Relaxed structures from a DFT study of Sn on Zn's site in ZnO (P63mc)

They can include metastable forms and reference structures, such as a clean host or a free molecule. Learned potentials proposed many of the starting structures, and made any amorphous part.

A periodic cell (O150SnZn149, charge +2), relaxed in HSEsol:
300
Lattice="16.0773 0 0 -8.0386 13.9233 0 0 0 15.5023" pbc="T T T"
Zn 3.204 1.869 0.015
Zn 6.43 1.871 0.031
Zn 9.656 1.869 0.015
Zn -3.221 7.41 0.015
Zn 0.004 7.41 0.015
Zn -4.837 10.203 0.031
Zn 1.62 10.203 0.031
Zn -6.448 12.999 0.015
Zn 3.231 12.999 0.015
Zn -1.609 10.133 0.074
Zn -3.284 13.034 0.074
Zn 0.067 13.034 0.074
O 3.224 1.849 1.97
O 6.43 1.848 1.981
O 9.637 1.849 1.97
O 0.002 1.855 1.957
O 12.858 1.855 1.957
O -1.609 4.645 1.957
O 1.608 4.642 1.957
O 4.823 4.638 1.957
O 8.037 4.638 1.957
O 11.252 4.642 1.957
O -3.214 7.437 1.97
O -0.003 7.437 1.97
O 3.213 7.428 1.957
O 6.43 7.426 1.953
O 9.648 7.428 1.957
O -4.816 10.215 1.981
O -1.609 10.223 1.994
O 1.599 10.215 1.981
O 4.819 10.211 1.957
O 8.041 10.211 1.957
O -6.421 12.991 1.97
O -3.205 12.989 1.994
O -0.012 12.989 1.994
O 3.204 12.991 1.97
O 6.43 12.993 1.957
Zn 1.604 0.93 2.588
Zn 4.822 0.936 2.623
Zn 8.038 0.936 2.623
Zn 11.256 0.93 2.588
Zn 14.469 0.929 2.576
Zn -0.001 3.713 2.576
Zn 3.215 3.716 2.582
Zn 6.43 3.72 2.587
Zn 9.645 3.716 2.582
Zn 12.861 3.713 2.576
Zn -1.609 6.494 2.588
Zn 1.61 6.496 2.582
Zn 4.823 6.498 2.576
Zn 8.037 6.498 2.576
Zn 11.25 6.496 2.582
Zn -3.222 9.278 2.623
Zn 0.005 9.278 2.623
Zn 3.221 9.279 2.587
Zn 6.43 9.281 2.576
Zn 9.64 9.279 2.587
Zn -4.831 12.064 2.623
Zn 1.614 12.064 2.623
Zn 4.825 12.065 2.582
Zn 8.035 12.065 2.582
Zn -1.609 12.067 2.656
O 1.608 0.928 4.548
O 11.252 0.928 4.548
O 14.469 0.928 4.538
O 0 3.713 4.538
O 3.216 3.712 4.544
O 6.43 3.711 4.548
O 9.644 3.712 4.544
O 12.86 3.713 4.538
O -1.609 6.499 4.548
O 1.607 6.499 4.544
O 4.822 6.498 4.538
O 8.038 6.498 4.538
O 11.253 6.5 4.544
O 3.213 9.283 4.548
O 6.43 9.282 4.538
O 9.647 9.283 4.548
O 4.821 12.066 4.544
O 8.039 12.066 4.544
O 4.823 0.921 4.58
O 8.037 0.921 4.58
O -3.21 9.287 4.58
O -0.007 9.287 4.58
O -4.817 12.07 4.58
O -1.609 12.067 4.608
O 1.6 12.07 4.58
Zn -0.005 1.859 5.157
Zn 3.206 1.863 5.169
Zn 6.43 1.866 5.179
Zn 9.654 1.863 5.169
Zn 12.865 1.859 5.157
Zn -1.609 4.637 5.157
Zn 1.606 4.641 5.157
Zn 4.822 4.645 5.161
Zn 8.039 4.645 5.161
Zn 11.255 4.641 5.157
Zn -3.218 7.416 5.169
Zn 0.001 7.416 5.169
Zn 3.218 7.423 5.161
Zn 6.43 7.426 5.156
Zn 9.642 7.423 5.161
Zn -4.833 10.206 5.179
Zn -1.609 10.206 5.218
Zn 1.615 10.206 5.179
Zn 4.826 10.209 5.161
Zn 8.034 10.209 5.161
Zn -6.441 12.999 5.169
Zn -3.22 12.998 5.218
Zn 0.003 12.998 5.218
Zn 3.224 12.999 5.169
Zn 6.43 12.997 5.157
O -0.003 1.858 7.122
O 3.21 1.86 7.136
O 6.43 1.863 7.147
O 9.651 1.86 7.136
O 12.863 1.858 7.122
O -1.609 4.639 7.122
O 1.605 4.64 7.122
O 4.822 4.643 7.126
O 8.038 4.643 7.126
O 11.255 4.64 7.122
O -3.217 7.42 7.136
O 0 7.42 7.136
O 3.216 7.425 7.126
O 6.43 7.426 7.122
O 9.645 7.425 7.126
O -4.83 10.207 7.147
O 1.613 10.207 7.147
O 4.824 10.21 7.126
O 8.036 10.21 7.126
O -6.437 12.998 7.136
O 3.22 12.998 7.136
O 6.43 12.997 7.122
O -1.609 10.214 7.199
O -3.213 12.994 7.199
O -0.004 12.994 7.199
Zn 1.597 0.934 7.741
Zn 11.263 0.934 7.741
Zn 14.469 0.93 7.737
Zn 4.816 0.955 7.745
Zn 8.044 0.955 7.745
Zn -0.002 3.712 7.737
Zn 3.212 3.723 7.739
Zn 6.43 3.73 7.746
Zn 9.648 3.723 7.739
Zn 12.862 3.712 7.737
Zn -1.609 6.486 7.741
Zn 1.614 6.491 7.739
Zn 4.825 6.499 7.74
Zn 8.035 6.499 7.74
Zn 11.246 6.491 7.739
Zn -3.236 9.263 7.745
Zn 0.019 9.263 7.745
Zn 3.229 9.274 7.746
Zn 6.43 9.279 7.74
Zn 9.631 9.274 7.746
Zn -4.851 12.059 7.745
Zn 1.633 12.059 7.745
Zn 4.832 12.064 7.739
Zn 8.028 12.064 7.739
Zn -1.609 12.067 7.788
O 1.604 0.93 9.71
O 4.819 0.948 9.728
O 8.041 0.948 9.728
O 11.257 0.93 9.71
O 14.469 0.928 9.704
O -0.001 3.713 9.704
O 3.216 3.721 9.707
O 6.43 3.721 9.715
O 9.645 3.721 9.707
O 12.861 3.713 9.704
O -1.609 6.494 9.71
O 1.614 6.495 9.707
O 4.825 6.499 9.707
O 8.036 6.499 9.707
O 11.246 6.495 9.707
O -3.232 9.269 9.728
O 0.015 9.269 9.728
O 3.222 9.278 9.715
O 6.43 9.28 9.707
O 9.639 9.278 9.715
O -4.843 12.06 9.728
O 1.626 12.06 9.728
O 4.829 12.062 9.707
O 8.032 12.062 9.707
O -1.609 12.067 9.844
Zn -1.609 10.149 10.227
Zn -3.269 13.026 10.227
Zn 0.052 13.026 10.227
Zn -0.009 1.861 10.322
Zn 3.191 1.878 10.318
Zn 6.43 1.882 10.325
Zn 9.669 1.878 10.318
Zn 12.869 1.861 10.322
Zn -1.609 4.632 10.322
Zn 1.603 4.639 10.32
Zn 4.82 4.65 10.324
Zn 8.041 4.65 10.324
Zn 11.257 4.639 10.32
Zn -3.223 7.395 10.318
Zn 0.006 7.395 10.318
Zn 3.221 7.419 10.324
Zn 6.43 7.426 10.323
Zn 9.64 7.419 10.324
Zn -4.846 10.198 10.325
Zn 1.629 10.198 10.325
Zn 4.831 10.209 10.324
Zn 8.029 10.209 10.324
Zn -6.462 13.005 10.318
Zn 3.245 13.005 10.318
Zn 6.43 13 10.32
O 6.43 1.843 12.301
O -0.005 1.859 12.288
O 3.197 1.861 12.289
O 9.663 1.861 12.289
O 12.866 1.859 12.288
O -1.609 4.636 12.288
O 1.601 4.638 12.287
O 4.82 4.637 12.293
O 8.041 4.637 12.293
O 11.26 4.638 12.287
O -3.211 7.409 12.289
O -0.006 7.409 12.289
O 3.209 7.426 12.293
O 6.43 7.426 12.291
O 9.651 7.426 12.293
O -4.812 10.217 12.301
O -1.609 10.203 12.307
O 1.595 10.217 12.301
O 4.82 10.215 12.293
O 8.04 10.215 12.293
O -6.444 13.009 12.289
O -3.223 12.999 12.307
O 0.006 12.999 12.307
O 3.227 13.009 12.289
O 6.43 13.002 12.287
Zn 1.585 0.941 12.922
Zn 11.275 0.941 12.922
Zn 14.469 0.933 12.912
Zn 4.792 1.037 12.945
Zn 8.068 1.037 12.945
Zn -0.005 3.711 12.912
Zn 3.204 3.73 12.913
Zn 6.43 3.735 12.914
Zn 9.656 3.73 12.913
Zn 12.865 3.711 12.912
Zn -1.609 6.472 12.922
Zn 1.616 6.48 12.913
Zn 4.824 6.499 12.909
Zn 8.036 6.499 12.909
Zn 11.244 6.48 12.913
Zn -3.295 9.202 12.945
Zn 0.078 9.202 12.945
Zn 3.234 9.271 12.914
Zn 6.43 9.28 12.909
Zn 9.626 9.271 12.914
Zn -4.933 12.039 12.945
Zn 1.716 12.039 12.945
Sn -1.609 12.067 12.874
Zn 4.842 12.068 12.913
Zn 8.018 12.068 12.913
O -1.609 12.067 14.84
O 1.615 0.924 14.883
O 4.831 0.918 14.884
O 8.029 0.918 14.884
O 11.245 0.924 14.883
O 14.469 0.927 14.876
O 0.001 3.714 14.876
O 3.218 3.709 14.875
O 6.43 3.704 14.876
O 9.643 3.709 14.875
O 12.859 3.714 14.876
O -1.609 6.507 14.883
O 1.605 6.502 14.875
O 4.822 6.497 14.872
O 8.039 6.497 14.872
O 11.255 6.502 14.875
O -3.212 9.295 14.884
O -0.005 9.295 14.884
O 3.206 9.287 14.876
O 6.43 9.283 14.872
O 9.654 9.287 14.876
O -4.811 12.065 14.884
O 1.594 12.065 14.884
O 4.818 12.066 14.875
O 8.043 12.066 14.875
Zn -0.004 1.858 15.499
Zn 12.864 1.858 15.499
Zn -1.609 4.638 15.499
Zn 1.607 4.641 15.499
Zn 4.823 4.646 15.499
Zn 8.037 4.646 15.499
Zn 11.253 4.641 15.499
Zn 3.219 7.424 15.499
Zn 6.43 7.426 15.494
Zn 9.641 7.424 15.499
Zn 4.826 10.208 15.499
Zn 8.034 10.208 15.499
Zn 6.43 12.995 15.499
